Relaxed point defects in Li3Ga4SbTe6 (R3)

Each is one defect in a periodic cell, named by the atoms that it adds and removes. Nearby atoms may have rearranged, and its site needn't be the most stable one. Unless it was free, the lattice is the bulk crystal's, which may come from another functional.

Li in place of one Sb atom (Ga16Li13Sb3Te24, charge -4), loosely relaxed in r2SCAN:
56
Lattice="-5.7829 -10.0162 0 5.7829 -10.0162 0 0 -6.6775 14.3493" pbc="T T T"
Ga 0 -20.018 1.735
Te -0.863 -15.752 2.518
Te 2.519 -12.915 2.489
Te -1.614 -11.37 2.525
Te 1.648 -8.508 2.608
Te -2.385 -7.175 2.591
Te 0.779 -4.373 2.593
Ga -1.474 -18.328 3.149
Ga 5.076 -12.165 3.11
Ga -3.55 -9.563 3.148
Li 1.678 -15.29 3.43
Li -2.499 -13.809 3.448
Li 0.887 -10.95 3.447
Ga 0.016 -6.691 3.549
Li 0.008 -20.07 4.783
Te -1.717 -18.062 5.993
Te 4.937 -12.506 5.979
Te -3.229 -9.518 6.02
Te 1.616 -15.191 6.255
Te -2.422 -13.883 6.265
Te 0.765 -11.057 6.256
Sb 0 -6.675 6.282
Li -4.135 -11.889 7.047
Li 3.356 -10.521 7.035
Li 0.784 -17.676 7.054
Ga 4.098 -14.735 7.127
Ga -0.845 -9.115 7.106
Ga -3.237 -16.248 7.187
Ga -0.016 -13.381 7.251
Te 0.729 -17.712 9.802
Te 4.121 -14.766 9.797
Te -4.154 -11.819 9.799
Te 3.386 -10.537 9.796
Te -0.812 -9.091 9.767
Te -3.323 -16.221 9.861
Sb -0.011 -13.369 9.912
Ga -0.858 -15.809 10.738
Ga 2.549 -12.858 10.729
Ga -1.695 -11.395 10.701
Li 3.233 -17.201 10.827
Ga -0.005 -20.035 10.856
Li -4.941 -14.205 10.888
Li 1.719 -8.649 10.915
Te -0.791 -15.781 13.343
Te 2.495 -12.828 13.334
Te -1.691 -11.422 13.313
Sb -0.018 -20.012 13.476
Te 3.58 -17.252 13.494
Te 0.628 -24.497 13.563
Te -4.233 -18.262 13.601
Ga -0.745 -22.467 14.231
Ga 2.515 -19.44 14.204
Ga -1.766 -18.127 14.238
Li 1.8 -15.356 14.206
Li -2.613 -13.857 14.182
Li 0.862 -10.786 14.186

Li in place of one Sb atom (Ga16Li13Sb3Te24, charge +3, atomic moments summing to 0.5 μB), relaxed in r2SCAN:
56
Lattice="-5.7829 -10.0162 0 5.7829 -10.0162 0 0 -6.6775 14.3493" pbc="T T T"
Li 1.703 -8.497 0.031
Te 2.439 -12.856 2.52
Te -1.742 -11.478 2.511
Te -0.868 -15.774 2.564
Te 1.564 -8.52 2.743
Te -2.351 -7.044 2.666
Te 0.816 -4.396 2.667
Ga -1.793 -18.017 3.568
Li 1.589 -15.266 3.597
Li -2.489 -13.882 3.646
Li 0.756 -10.954 3.593
Ga 4.662 -13.14 3.688
Ga -2.516 -9.364 3.666
Ga 0.047 -6.672 3.771
Li -0.099 -19.96 5.148
Te -3.247 -9.478 6.135
Te -1.74 -18.008 6.225
Te 4.915 -12.466 6.156
Te 1.632 -15.088 6.297
Te -2.355 -13.882 6.318
Te 0.69 -11.031 6.292
Sb -0.004 -6.64 6.423
Li -4.036 -11.953 7.049
Li 0.807 -17.506 7.091
Li 3.187 -10.473 7.083
Ga -0.745 -9.083 7.25
Ga -3.282 -16.102 7.29
Ga 4.024 -14.823 7.278
Ga -0.003 -13.332 7.372
Te 0.723 -17.716 9.797
Te -4.138 -11.771 9.756
Te 3.439 -10.578 9.771
Te -0.846 -9.055 9.843
Te -3.315 -16.188 9.886
Te 4.131 -14.75 9.87
Sb -0.003 -13.347 9.989
Li 1.756 -8.678 10.627
Li 3.181 -17.17 10.696
Ga -0.832 -15.805 10.675
Li -4.909 -14.144 10.714
Ga 2.545 -12.83 10.716
Ga -1.714 -11.395 10.659
Ga 0.01 -20.029 10.811
Te -0.746 -15.781 13.316
Te 2.489 -12.831 13.346
Te -1.699 -11.448 13.301
Te -4.107 -18.618 13.391
Te 0.828 -24.317 13.469
Sb -0.01 -20.055 13.475
Te 3.295 -17.169 13.454
Ga 0.018 -6.689 13.646
Ga 2.55 -19.586 14.196
Ga -1.638 -18.04 14.184
Ga -0.896 -22.463 14.286
Li -2.389 -13.903 14.283
Li 0.747 -10.973 14.289

Li in place of one Sb atom (Ga16Li13Sb3Te24, charge +1, atomic moments summing to 0.6 μB), relaxed in r2SCAN:
56
Lattice="-5.7829 -10.0162 0 5.7829 -10.0162 0 0 -6.6775 14.3493" pbc="T T T"
Ga 2.513 -12.877 0
Li 0.762 -4.311 0.04
Li 1.663 -8.482 0.085
Te -1.775 -11.532 2.535
Te -0.867 -16.002 2.576
Te 2.484 -12.928 2.598
Te -2.382 -7.044 2.684
Te 0.744 -4.264 2.724
Te 1.475 -8.518 2.769
Ga -1.701 -18.504 3.39
Ga 4.948 -12.185 3.414
Li 0.763 -11.016 3.53
Li 1.541 -15.29 3.61
Li -2.496 -14.074 3.575
Ga -2.506 -9.378 3.651
Ga 0.044 -6.551 3.737
Li -0.076 -20.055 4.985
Te -1.739 -18.067 6.139
Te -3.222 -9.519 6.129
Te 4.917 -12.47 6.155
Te 1.618 -15.137 6.331
Te -2.37 -13.873 6.289
Te 0.747 -11.042 6.289
Sb -0.013 -6.614 6.399
Li 0.762 -17.578 7.094
Li -4.112 -11.98 7.074
Li 3.291 -10.499 7.13
Ga -3.238 -16.168 7.195
Ga 4.05 -14.727 7.218
Ga -0.713 -9.075 7.201
Ga -0.008 -13.342 7.343
Te 0.73 -17.72 9.829
Te -3.302 -16.184 9.825
Te -4.146 -11.764 9.796
Te 3.404 -10.548 9.838
Te -0.845 -9.062 9.817
Te 4.097 -14.75 9.852
Sb -0.013 -13.335 9.984
Li 3.201 -17.172 10.734
Ga -0.841 -15.796 10.68
Li -4.938 -14.175 10.666
Ga 2.54 -12.833 10.745
Ga -1.716 -11.382 10.701
Li 1.727 -8.63 10.67
Ga -0.01 -20.028 10.861
Te -0.778 -15.779 13.329
Te -1.704 -11.384 13.339
Te 0.832 -24.313 13.417
Te -4.135 -18.611 13.43
Te 2.49 -12.833 13.371
Sb -0.014 -20.055 13.52
Te 3.277 -17.154 13.501
Ga 0.001 -6.669 13.72
Ga -1.651 -18.049 14.225
Ga -0.883 -22.474 14.345
Li -2.4 -13.856 14.304

Li in place of one Sb atom (Ga16Li13Sb3Te24, charge -1, atomic moments summing to 0.6 μB), loosely relaxed in r2SCAN:
56
Lattice="-5.7829 -10.0162 0 5.7829 -10.0162 0 0 -6.6775 14.3493" pbc="T T T"
Ga 0.193 -19.86 1.801
Te 2.471 -12.941 2.504
Te -1.5 -11.379 2.528
Te 1.605 -8.457 2.509
Te -2.334 -7.137 2.522
Te 0.829 -4.361 2.521
Te -0.906 -15.675 2.589
Ga -1.628 -18.177 3.112
Ga 4.971 -12.374 3.108
Ga -3.284 -9.54 3.101
Li 1.667 -15.359 3.494
Li -2.535 -13.71 3.535
Li 0.962 -10.885 3.506
Ga 0.027 -6.644 3.568
Li -0.014 -20.04 4.663
Te -1.686 -18.098 5.928
Te 4.965 -12.447 5.913
Te -3.279 -9.513 5.898
Te 1.637 -15.163 6.248
Te -2.386 -13.869 6.271
Te 0.749 -11.033 6.252
Sb -0.004 -6.68 6.251
Li 0.81 -17.656 7.049
Ga -3.242 -16.214 7.077
Ga 4.101 -14.735 7.067
Li -4.119 -11.883 7.074
Li 3.335 -10.506 7.063
Ga -0.859 -9.113 7.06
Ga 0.013 -13.357 7.28
Te -3.256 -16.285 9.722
Te 4.143 -14.69 9.723
Te -0.913 -9.105 9.714
Te 0.837 -17.767 9.805
Te -4.218 -11.965 9.844
Te 3.339 -10.452 9.825
Sb -0.004 -13.375 9.922
Ga -0.801 -15.873 10.641
Ga -1.759 -11.432 10.649
Ga 2.554 -12.803 10.677
Ga -0.003 -20.078 10.811
Li 3.301 -17.127 10.952
Li -4.931 -14.406 11.041
Li 1.606 -8.589 10.996
Te -0.841 -15.854 13.255
Te 2.506 -12.854 13.295
Te -1.729 -11.416 13.273
Sb -0.037 -20.051 13.447
Te 3.608 -17.234 13.723
Te 0.602 -24.587 13.917
Te -4.32 -18.257 13.873
Li 1.714 -15.351 14.114
Li -2.54 -13.882 14.138
Li 0.816 -10.862 14.13
Ga 2.488 -19.472 14.205
Ga -1.763 -18.161 14.244
Ga -0.82 -22.454 14.311

Li in place of one Sb atom (Ga16Li13Sb3Te24, charge -3, atomic moments summing to 0.6 μB), loosely relaxed in r2SCAN:
56
Lattice="-5.7829 -10.0162 0 5.7829 -10.0162 0 0 -6.6775 14.3493" pbc="T T T"
Ga 0.035 -19.993 1.883
Te -0.906 -15.679 2.547
Te 2.489 -12.957 2.5
Te -1.569 -11.36 2.516
Te 1.635 -8.5 2.58
Te -2.368 -7.155 2.563
Te 0.788 -4.372 2.559
Ga -1.529 -18.223 3.113
Ga 5.027 -12.237 3.065
Ga -3.433 -9.542 3.11
Li 1.656 -15.326 3.461
Li -2.539 -13.735 3.488
Li 0.93 -10.942 3.467
Ga 0.027 -6.675 3.543
Li -0.017 -20.061 4.693
Te 4.95 -12.483 5.934
Te -1.691 -18.075 5.963
Te -3.256 -9.526 5.959
Te 1.629 -15.186 6.258
Te -2.407 -13.875 6.274
Te 0.763 -11.051 6.253
Sb -0.003 -6.676 6.262
Li 3.359 -10.519 7.039
Li 0.804 -17.674 7.057
Ga -3.238 -16.237 7.129
Ga 4.106 -14.724 7.101
Li -4.142 -11.89 7.061
Ga -0.853 -9.116 7.07
Ga 0.001 -13.375 7.266
Te -0.861 -9.106 9.732
Te 0.787 -17.738 9.808
Te -3.287 -16.264 9.793
Te 4.136 -14.743 9.769
Te -4.184 -11.894 9.822
Te 3.372 -10.51 9.801
Sb -0.002 -13.374 9.917
Ga -0.828 -15.838 10.693
Ga 2.559 -12.843 10.709
Ga -1.723 -11.419 10.678
Ga -0.001 -20.058 10.838
Li 3.275 -17.177 10.913
Li -4.931 -14.303 10.993
Li 1.67 -8.641 10.958
Te -0.809 -15.797 13.3
Te 2.498 -12.833 13.316
Te -1.699 -11.417 13.293
Sb -0.022 -20.014 13.459
Te 3.607 -17.248 13.626
Te 0.605 -24.517 13.725
Te -4.264 -18.249 13.699
Ga 2.502 -19.457 14.213
Ga -1.764 -18.133 14.224
Li 1.766 -15.352 14.178
Li -2.596 -13.853 14.156
Li 0.853 -10.807 14.153
Ga -0.77 -22.441 14.258

Ga in place of one Te atom (Ga17Li12Sb4Te23, charge +1), relaxed in r2SCAN:
56
Lattice="-5.7829 -10.0162 0 5.7829 -10.0162 0 0 -6.6775 14.3493" pbc="T T T"
Ga -5.677 -9.945 0.238
Ga -1.893 -10.642 2.292
Te 2.487 -13.162 2.529
Te -0.879 -15.759 2.569
Te 1.574 -8.515 2.605
Te -2.311 -7.667 2.608
Te 0.686 -4.421 2.694
Sb -0.141 -20.047 2.878
Li 1.72 -15.65 3.434
Ga -1.805 -18.043 3.544
Ga 4.847 -12.534 3.539
Li -2.618 -13.991 3.649
Li 1.271 -11.008 3.566
Ga -0.047 -6.766 3.721
Ga -3.472 -9.824 3.954
Te -1.799 -18.077 6.174
Te 1.573 -15.126 6.179
Te 4.856 -12.42 6.17
Te 0.56 -11.011 6.151
Te -2.485 -13.844 6.322
Sb -0.097 -6.669 6.372
Te -3.437 -9.471 6.488
Li 0.66 -17.462 7.135
Ga 3.998 -14.716 7.108
Li 3.108 -10.507 7.086
Ga -3.327 -16.182 7.161
Ga -0.049 -13.343 7.232
Li -4.206 -11.966 7.245
Ga -0.907 -9.09 7.191
Te 4.095 -14.732 9.74
Te 0.828 -17.71 9.832
Te -3.263 -16.238 9.793
Te 3.399 -10.465 9.833
Te -0.751 -9.098 9.813
Sb 0.029 -13.325 9.871
Te -4.151 -11.87 9.951
Ga -0.778 -15.785 10.582
Li -4.958 -14.32 10.748
Ga 2.575 -12.798 10.662
Ga -1.671 -11.398 10.681
Ga 0.023 -20.009 10.835
Li 3.342 -17.179 10.756
Li 1.763 -8.593 10.954
Te -0.681 -15.659 13.203
Te 2.552 -12.813 13.302
Te -1.522 -11.406 13.315
Te 0.8 -24.354 13.491
Sb 0.107 -20.007 13.499
Te 3.541 -17.22 13.506
Te -3.917 -18.411 13.773
Li 1.826 -15.242 14.206
Li -2.425 -13.812 14.225
Ga -0.82 -22.433 14.27
Ga 2.669 -19.569 14.255
Ga -1.325 -17.914 14.297
Li 0.94 -10.876 14.319

Ga in place of one Te atom (Ga17Li12Sb4Te23, charge +3), loosely relaxed in r2SCAN:
56
Lattice="-5.7829 -10.0162 0 5.7829 -10.0162 0 0 -6.6775 14.3493" pbc="T T T"
Li 0.809 -4.28 0.034
Ga -5.515 -10.049 0.15
Ga 2.939 -9.827 1.933
Te -0.992 -15.847 2.488
Te 2.593 -12.629 2.576
Te -1.595 -11.391 2.574
Te -2.497 -7.113 2.69
Sb 0.266 -20.129 2.818
Te 0.745 -4.427 2.765
Ga -1.428 -18.189 3.495
Li -2.504 -13.814 3.542
Li 1.472 -15.206 3.595
Ga 5.079 -12.46 3.676
Ga -3.035 -9.498 3.687
Li 0.63 -11.362 3.94
Ga -0.5 -6.286 4.036
Te -1.821 -18.124 6.053
Te -2.369 -13.802 6.229
Te 1.571 -15.093 6.302
Te 4.941 -12.404 6.268
Te -3.305 -9.488 6.266
Te 0.739 -10.954 6.515
Sb -0.068 -6.636 6.558
Li 0.709 -17.553 7.093
Ga -3.232 -16.1 7.055
Ga 3.985 -14.667 7.221
Li -4.072 -11.936 7.174
Li 3.291 -10.486 7.188
Ga -0.92 -9.093 7.301
Ga -0.041 -13.321 7.387
Te -3.3 -16.193 9.678
Te 4.053 -14.652 9.837
Te 1.604 -21.834 9.893
Te -2.402 -20.453 9.881
Te 0.735 -17.683 9.86
Te -0.892 -9.033 9.919
Sb -0.054 -13.332 10.015
Li 3.214 -17.081 10.691
Ga -0.901 -15.802 10.68
Li -4.958 -14.271 10.661
Ga 2.49 -12.731 10.714
Ga -1.748 -11.377 10.729
Li 1.678 -8.533 10.705
Ga 0 -20.006 10.855
Te -0.914 -15.801 13.335
Li 1.682 -15.315 13.305
Te 0.811 -24.435 13.413
Te -4.091 -18.613 13.449
Te 2.497 -12.819 13.355
Te -1.638 -11.436 13.377
Sb -0.014 -20.08 13.516
Te 3.502 -17.245 13.621
Ga -0.825 -22.554 14.206
Ga 2.515 -19.648 14.245
Ga -1.657 -18.111 14.275
Li -2.483 -13.826 14.286

Ga in place of one Te atom (Ga17Li12Sb4Te23, charge -1), loosely relaxed in r2SCAN:
56
Lattice="-5.7829 -10.0162 0 5.7829 -10.0162 0 0 -6.6775 14.3493" pbc="T T T"
Ga -0.015 -20.053 0.197
Ga -1.769 -11.203 0.182
Ga -1.103 -10.61 2.527
Te -0.837 -15.64 2.567
Te 2.488 -13.175 2.577
Te -2.219 -7.774 2.611
Te 1.678 -8.626 2.698
Te 0.786 -4.418 2.702
Sb -0.036 -20.056 2.85
Li 1.792 -15.731 3.422
Ga -1.682 -18.003 3.467
Li -2.485 -13.624 3.533
Ga 4.884 -12.519 3.466
Li 1.152 -11.078 3.698
Ga 0.009 -6.805 3.662
Ga -3.227 -10.223 3.767
Te -1.706 -18.012 6.134
Te 4.927 -12.432 6.131
Te 1.606 -15.1 6.199
Te -2.426 -13.778 6.264
Te -3.386 -9.46 6.329
Sb -0.056 -6.677 6.333
Te 0.73 -10.965 6.351
Li 0.756 -17.482 7.126
Ga -3.284 -16.137 7.076
Ga 4.055 -14.712 7.09
Li 3.302 -10.455 7.109
Li -4.147 -11.887 7.23
Ga -0.931 -9.092 7.181
Ga -0.015 -13.307 7.268
Te -3.283 -16.19 9.706
Te 4.08 -14.736 9.742
Te 0.77 -17.724 9.825
Te 3.407 -10.503 9.849
Te -0.851 -9.075 9.821
Te 1.598 -21.876 9.949
Sb -0.004 -13.342 9.91
Ga -0.824 -15.799 10.624
Ga 2.539 -12.818 10.706
Ga -1.712 -11.401 10.715
Li 1.7 -8.573 10.732
Li 3.25 -17.157 10.795
Li -4.982 -14.312 10.78
Ga 0.001 -20.01 10.924
Te -0.842 -15.738 13.206
Te 2.502 -12.853 13.344
Te -1.673 -11.402 13.354
Te 0.726 -24.392 13.516
Te -4.168 -18.455 13.464
Te 3.356 -17.199 13.537
Sb -0.085 -19.917 13.56
Ga -0.825 -22.397 14.259
Ga 2.486 -19.555 14.286
Li 1.624 -15.25 14.289
Li -2.482 -13.857 14.262
Li 0.835 -10.887 14.298

Ga in place of one Te atom (Ga17Li12Sb4Te23, charge -3), relaxed in r2SCAN:
56
Lattice="-5.7829 -10.0162 0 5.7829 -10.0162 0 0 -6.6775 14.3493" pbc="T T T"
Te 2.301 -6.597 0.091
Li 0.767 -4.316 0.129
Ga -0.009 -20.096 0.218
Ga -0.943 -15.868 0.252
Ga 1.834 -8.338 2.269
Te 2.547 -12.807 2.585
Te -1.611 -11.383 2.56
Te -2.268 -7.178 2.629
Te -0.535 -15.604 2.807
Te 0.74 -4.21 2.808
Sb -0.011 -19.868 2.852
Li 0.94 -10.683 3.211
Ga -3.202 -9.456 3.45
Ga -1.864 -17.845 3.473
Li -2.46 -13.808 3.515
Ga 0.334 -6.823 3.482
Li 1.993 -15.241 3.63
Ga 4.985 -12.302 3.58
Te 0.75 -11.055 6.115
Te -3.254 -9.527 6.115
Te -1.696 -18.075 6.178
Te 4.868 -12.396 6.221
Sb 0.001 -6.697 6.184
Te 1.628 -15.197 6.321
Te -2.414 -13.861 6.268
Ga -0.788 -9.116 7.022
Ga -3.295 -16.208 7.09
Ga 4.132 -14.797 7.103
Li -4.135 -11.917 7.092
Li 0.808 -17.649 7.161
Li 3.205 -10.459 7.184
Ga -0.001 -13.34 7.302
Te -3.312 -16.165 9.735
Te 4.132 -14.724 9.684
Te -0.801 -9.171 9.676
Te 1.579 -21.82 9.846
Te 0.794 -17.698 9.916
Te 3.348 -10.458 9.885
Sb 0.109 -13.324 9.973
Li 3.397 -17.167 10.558
Ga -0.858 -15.749 10.609
Ga -1.708 -11.48 10.639
Li -5.005 -14.245 10.718
Li 1.686 -8.541 10.727
Ga -0.08 -20.009 10.856
Ga 2.743 -12.884 11.284
Te 3.511 -17.435 13.308
Te -0.941 -15.819 13.271
Te -1.695 -11.542 13.321
Te 0.593 -24.424 13.483
Sb -0.079 -20.15 13.537
Te -4.184 -18.584 13.483
Li 1.59 -15.836 14.138
Ga 2.524 -19.663 14.297
Ga -1.713 -18.14 14.274
Li -2.631 -13.93 14.292

Ga in place of one Te atom (Ga17Li12Sb4Te23, charge +2, atomic moments summing to 0.5 μB), relaxed in r2SCAN:
56
Lattice="-5.7829 -10.0162 0 5.7829 -10.0162 0 0 -6.6775 14.3493" pbc="T T T"
Li 0.836 -4.255 0.04
Ga -5.515 -10.034 0.216
Ga 2.315 -9.677 1.804
Te -0.957 -15.907 2.521
Te 2.573 -12.673 2.634
Te -1.557 -11.386 2.614
Te -2.474 -7.144 2.704
Te 0.784 -4.426 2.775
Sb 0.204 -20.107 2.852
Ga -1.732 -18.306 3.312
Li -2.429 -13.845 3.541
Li 1.503 -15.189 3.588
Ga 5.063 -12.459 3.633
Ga -3.103 -9.536 3.675
Li 0.758 -11.018 3.821
Ga -0.467 -6.301 4.013
Te -1.817 -18.125 5.972
Te -2.375 -13.819 6.244
Te 1.576 -15.141 6.317
Te 4.941 -12.425 6.25
Te -3.28 -9.509 6.274
Te 0.76 -10.988 6.469
Sb -0.054 -6.65 6.546
Ga -3.204 -16.152 7.039
Li 0.687 -17.606 7.084
Ga 3.993 -14.682 7.219
Li -4.082 -11.945 7.185
Li 3.312 -10.46 7.173
Ga -0.887 -9.117 7.278
Ga -0.032 -13.344 7.362
Te -3.282 -16.21 9.675
Te 4.059 -14.68 9.845
Te -2.372 -20.473 9.881
Te 0.758 -17.688 9.871
Te -4.162 -11.823 9.913
Te -0.857 -9.052 9.904
Sb -0.035 -13.336 10.006
Ga -0.89 -15.808 10.691
Li -4.945 -14.288 10.679
Ga 2.514 -12.745 10.735
Li 1.708 -8.554 10.727
Li 3.249 -17.125 10.767
Ga -1.725 -11.382 10.75
Ga 0.022 -20.006 10.891
Li 1.704 -15.312 13.182
Te -0.894 -15.786 13.344
Te 0.817 -24.429 13.429
Te 2.521 -12.815 13.376
Te -1.624 -11.398 13.399
Sb 0.016 -20.059 13.549
Te -4.073 -18.574 13.47
Te 3.519 -17.208 13.675
Ga -0.798 -22.534 14.263
Ga 2.542 -19.6 14.316
Ga -1.637 -18.099 14.316
Li -2.476 -13.801 14.294

Ga in place of one Te atom (Ga17Li12Sb4Te23, charge -2, atomic moments summing to 0.5 μB), loosely relaxed in r2SCAN:
56
Lattice="-5.7829 -10.0162 0 5.7829 -10.0162 0 0 -6.6775 14.3493" pbc="T T T"
Li -2.559 -7.241 0.01
Ga -0.863 -15.872 0.12
Li 0.826 -4.354 0.098
Ga -5.752 -10.08 0.219
Ga 1.806 -8.08 2.138
Te 2.529 -12.714 2.609
Te -1.573 -11.326 2.596
Te -0.652 -15.68 2.702
Te -2.377 -7.121 2.713
Te 0.751 -4.351 2.795
Sb -0.003 -19.934 2.853
Li 0.956 -10.546 3.314
Ga -1.894 -17.984 3.459
Li -2.459 -13.796 3.492
Ga 5.021 -12.39 3.55
Ga -3.226 -9.45 3.497
Li 1.844 -15.141 3.618
Ga 0.181 -6.928 3.572
Te -1.696 -18.106 6.177
Te 4.906 -12.42 6.209
Te 0.746 -11.042 6.174
Te -3.263 -9.541 6.158
Te 1.621 -15.186 6.33
Te -2.405 -13.888 6.26
Sb -0.024 -6.697 6.264
Li 0.803 -17.645 7.15
Ga -3.279 -16.232 7.096
Ga 4.106 -14.764 7.134
Li -4.108 -11.946 7.113
Ga -0.813 -9.122 7.086
Li 3.23 -10.496 7.173
Ga -0.01 -13.343 7.292
Te -3.305 -16.201 9.745
Te -0.814 -9.164 9.736
Te 4.109 -14.715 9.76
Te 1.593 -21.847 9.873
Te 0.775 -17.724 9.901
Te 3.359 -10.488 9.911
Sb 0.038 -13.345 9.97
Li 3.347 -17.184 10.612
Ga -0.864 -15.793 10.655
Li -4.975 -14.276 10.741
Ga -1.718 -11.453 10.71
Li 1.677 -8.568 10.771
Ga -0.037 -20.034 10.897
Ga 2.611 -12.851 11.002
Te 3.532 -17.399 13.338
Te -0.907 -15.814 13.305
Te -1.679 -11.522 13.375
Te 0.707 -24.45 13.484
Te -4.15 -18.596 13.518
Sb -0.025 -20.118 13.559
Te 2.421 -13.196 13.794
Li 1.633 -15.758 14.144
Ga 2.559 -19.619 14.328
Ga -1.69 -18.128 14.309

Ga in place of one Li atom (Ga17Li11Sb4Te24, charge +2), relaxed in r2SCAN:
56
Lattice="-5.7829 -10.0162 0 5.7829 -10.0162 0 0 -6.6775 14.3493" pbc="T T T"
Ga -0.771 -15.844 0.005
Ga 2.464 -12.877 0.038
Ga -1.703 -11.431 0.05
Ga 0.072 -19.977 0.209
Te -0.844 -15.78 2.612
Te 2.49 -12.883 2.641
Te 1.627 -8.521 2.644
Te -1.675 -11.413 2.656
Te -2.405 -7.19 2.671
Te 0.766 -4.365 2.682
Sb 0.018 -20.066 2.832
Ga -1.636 -18.09 3.531
Li 1.688 -15.297 3.579
Li -2.518 -13.851 3.572
Ga 4.937 -12.501 3.565
Li 0.821 -10.97 3.586
Ga -3.219 -9.495 3.593
Ga -0.055 -6.634 3.696
Te -1.735 -18.113 6.154
Te 4.937 -12.451 6.187
Te -3.287 -9.529 6.206
Te 1.601 -15.19 6.295
Te -2.389 -13.853 6.281
Te 0.768 -11.03 6.31
Sb 0.004 -6.697 6.354
Li 0.783 -17.624 7.121
Ga -3.228 -16.168 7.126
Ga 4.065 -14.762 7.075
Li -4.1 -11.943 7.133
Ga -0.847 -9.132 7.124
Li 3.278 -10.527 7.188
Ga 0.003 -13.355 7.275
Te 4.139 -14.788 9.731
Te -3.254 -16.232 9.779
Te -0.839 -9.08 9.768
Te 0.762 -17.762 9.87
Sb -0.029 -13.342 9.942
Te -4.166 -11.841 9.876
Te 3.366 -10.563 9.948
Ga -0.79 -15.81 10.633
Ga 2.537 -12.939 10.625
Li 3.262 -17.171 10.685
Li -4.936 -14.285 10.697
Ga -1.724 -11.358 10.699
Li 1.679 -8.6 10.716
Ga -0.004 -20.068 10.888
Te -1.675 -11.299 13.346
Te 0.799 -24.399 13.444
Te -0.768 -15.769 13.391
Te 2.501 -12.944 13.364
Sb -0.049 -20.05 13.549
Te -4.144 -18.444 13.459
Te 3.372 -17.173 13.488
Ga 1.714 -15.285 14.322
Li -2.463 -13.747 14.309
Li 0.821 -10.891 14.323

Te in place of one Sb atom (Ga32Li24Sb7Te49, charge +1), relaxed in r2SCAN:
112
Lattice="11.5658 -6.6775 -7.1746 -11.5658 -6.6775 -7.1746 0 13.355 -7.1746" pbc="T T T"
Ga -0.002 -0.001 -21.472
Te 0.003 -0.001 -18.727
Ga -0.883 -2.578 -17.943
Ga 2.681 0.523 -17.94
Ga -1.792 2.052 -17.944
Ga -0.005 -6.695 -17.79
Ga 5.802 3.343 -17.79
Ga -5.798 3.351 -17.791
Te -0.839 -2.412 -15.334
Te 2.507 0.481 -15.333
Te -1.669 1.927 -15.337
Te 3.407 -3.842 -15.229
Te -5.031 -1.032 -15.229
Te 1.624 4.871 -15.228
Sb 0.007 -6.667 -15.138
Sb -5.773 3.327 -15.138
Sb 5.772 3.339 -15.137
Ga -0.851 -9.12 -14.408
Ga 2.561 -6.175 -14.386
Ga -1.724 -4.733 -14.382
Li 1.694 -1.936 -14.372
Li -2.524 -0.497 -14.371
Ga -6.627 0.867 -14.389
Ga 4.96 0.874 -14.381
Li 0.831 2.436 -14.371
Ga 8.323 3.82 -14.407
Ga -3.234 3.856 -14.385
Ga -7.472 5.295 -14.408
Ga 4.065 5.305 -14.388
Ga -5.789 -3.343 -14.201
Ga 5.787 -3.342 -14.201
Ga -0.001 6.683 -14.201
Te -0.816 -9.098 -11.76
Te 2.518 -6.195 -11.751
Te -1.669 -4.738 -11.753
Te -6.621 0.913 -11.754
Te 4.936 0.923 -11.751
Te -3.267 3.811 -11.753
Te 8.284 3.84 -11.758
Te -7.47 5.251 -11.759
Te 4.102 5.276 -11.754
Te 3.405 -10.502 -11.658
Te -10.794 2.303 -11.655
Te 7.391 8.195 -11.655
Te -5.018 -7.707 -11.647
Te 1.626 -1.808 -11.645
Te -2.377 -0.506 -11.645
Te 9.183 -0.495 -11.648
Te 0.752 2.309 -11.644
Te -4.164 8.197 -11.644
Sb -5.779 -3.339 -11.548
Sb 5.782 -3.337 -11.548
Sb -0.001 6.675 -11.548
Li 1.698 -8.59 -10.776
Li -2.5 -7.17 -10.798
Ga -6.618 -5.801 -10.813
Ga 4.946 -5.798 -10.801
Li 0.832 -4.254 -10.789
Ga -3.233 -2.835 -10.796
Ga 8.33 -2.832 -10.812
Ga -7.493 -1.386 -10.799
Ga 4.069 -1.384 -10.796
Li -4.097 1.406 -10.787
Li 7.462 1.417 -10.797
Li -8.283 2.823 -10.775
Li 3.268 2.848 -10.789
Ga -0.837 4.215 -10.799
Li -4.957 5.749 -10.797
Li 6.588 5.762 -10.776
Ga 2.546 7.18 -10.8
Ga -1.714 8.63 -10.81
Ga 0 -0.002 -10.611
Te -6.613 -5.765 -8.171
Te 4.94 -5.755 -8.164
Te -3.268 -2.861 -8.161
Te 8.298 -2.847 -8.169
Te -7.454 -1.403 -8.162
Te 4.109 -1.4 -8.162
Te -0.844 4.259 -8.163
Te 2.513 7.154 -8.162
Te -1.685 8.606 -8.169
Te -2.375 -7.181 -8.068
Te 0.755 -4.364 -8.057
Te -4.155 1.526 -8.053
Te 7.406 1.531 -8.066
Te 3.4 2.835 -8.057
Te -5.032 5.648 -8.066
Te 9.163 -7.171 -8.035
Te -10.791 -4.353 -8.034
Sb 0 -0.001 -7.957
Te 1.627 11.519 -8.031
Li -4.09 -5.268 -7.206
Li 7.452 -5.239 -7.214
Li -8.26 -3.833 -7.216
Li 3.272 -3.827 -7.206
Ga -0.84 -2.462 -7.212
Li -4.95 -0.92 -7.205
Li 6.608 -0.912 -7.207
Ga 2.548 0.502 -7.211
Ga -1.71 1.957 -7.21
Li 1.68 4.747 -7.205
Li -2.516 6.177 -7.207
Li 0.811 9.069 -7.212
Te -0.846 -2.422 -4.572
Te 2.518 0.479 -4.57
Te -1.676 1.941 -4.571
Te 3.397 -3.839 -4.47
Te -5.023 -1.024 -4.47
Te 1.625 4.861 -4.468
Li 1.677 -1.924 -3.612
Li -2.504 -0.489 -3.613
Li 0.828 2.414 -3.612
